Relaxed structures: Si0.375Ge0.625/Si0.9375Ge0.0625 on Si0.75Ge0.25(001)

Each layer is strained to the substrate's lattice, and an alloy is one quasirandom cell.

A superlattice of the two layers (Ge30Si66), relaxed in r2SCAN:
96
Lattice="7.7584 0 0 0 7.7584 0 0 0 33.0725" pbc="T T T"
Si 3.883 3.882 0.65
Si 7.757 3.891 0.66
Si 7.735 7.749 0.691
Si 3.905 7.757 0.68
Ge 1.945 3.914 2.045
Si 5.816 0.016 2.057
Ge 5.816 3.863 2.05
Ge 1.944 7.724 2.062
Si 5.82 1.917 3.433
Ge 1.938 1.948 3.463
Si 1.965 5.811 3.49
Ge 5.794 5.844 3.473
Ge 3.914 1.942 4.856
Ge 7.723 1.942 4.868
Ge 0.026 5.815 4.881
Si 3.857 5.816 4.871
Ge 0.007 0.005 6.316
Ge 3.905 3.901 6.295
Ge 7.732 3.875 6.337
Ge 3.874 7.737 6.275
Si 5.805 3.886 7.728
Ge 5.806 7.751 7.728
Ge 1.954 0.029 7.754
Ge 1.953 3.851 7.754
Ge 5.787 1.967 9.142
Ge 5.791 5.791 9.149
Si 1.97 1.937 9.173
Ge 1.966 5.822 9.179
Ge 0.022 1.941 10.561
Si 3.859 1.941 10.56
Si 3.891 5.818 10.583
Ge 7.745 5.818 10.587
Si 3.905 0.005 11.918
Si 3.875 3.875 11.908
Si 7.732 0.003 11.968
Si 0.004 3.878 11.958
Si 5.806 0.027 13.315
Ge 5.806 3.849 13.317
Ge 1.953 3.91 13.328
Ge 1.952 7.728 13.315
Ge 1.945 1.936 14.734
Si 5.811 1.912 14.711
Ge 5.786 5.846 14.719
Si 1.969 5.823 14.752
Ge 3.911 1.932 16.148
Ge 7.723 1.932 16.137
Ge 0.018 5.824 16.131
Si 3.861 5.825 16.139
Si 3.887 3.906 17.506
Si 7.748 3.881 17.522
Si 3.88 7.73 17.522
Si 7.756 7.755 17.538
Si 1.942 3.879 18.847
Si 5.814 3.891 18.871
Si 5.814 7.745 18.875
Si 1.942 7.757 18.871
Si 1.946 1.948 20.206
Si 5.811 1.94 20.21
Si 1.938 5.81 20.211
Si 5.819 5.817 20.236
Si 0.003 1.945 21.549
Si 3.875 1.945 21.568
Si 0.007 5.813 21.571
Si 3.871 5.813 21.571
Si 0.026 0.008 22.894
Si 3.853 0 22.905
Si 0.001 3.871 22.918
Si 3.878 3.878 22.929
Si 1.935 0.006 24.272
Ge 5.823 0.004 24.272
Si 1.935 3.873 24.273
Si 5.823 3.874 24.274
Si 1.939 1.941 25.633
Si 1.915 5.818 25.61
Si 5.844 5.793 25.633
Si 5.82 1.965 25.655
Si 0.006 1.945 26.991
Si 3.874 1.945 26.993
Si 0.005 5.813 26.991
Ge 3.875 5.813 26.994
Si 0.001 0.001 28.335
Si 0.009 3.878 28.349
Si 3.879 0.026 28.358
Si 3.872 3.853 28.373
Si 1.935 0.004 29.695
Si 5.825 0.008 29.692
Si 1.935 3.876 29.718
Si 5.825 3.872 29.697
Si 5.82 5.821 31.03
Si 1.932 1.931 31.058
Si 5.828 1.938 31.056
Si 1.94 5.828 31.053
Si 0.001 1.933 32.417
Si 3.879 1.933 32.396
Si 3.891 5.827 32.391
Si 7.748 5.827 32.391
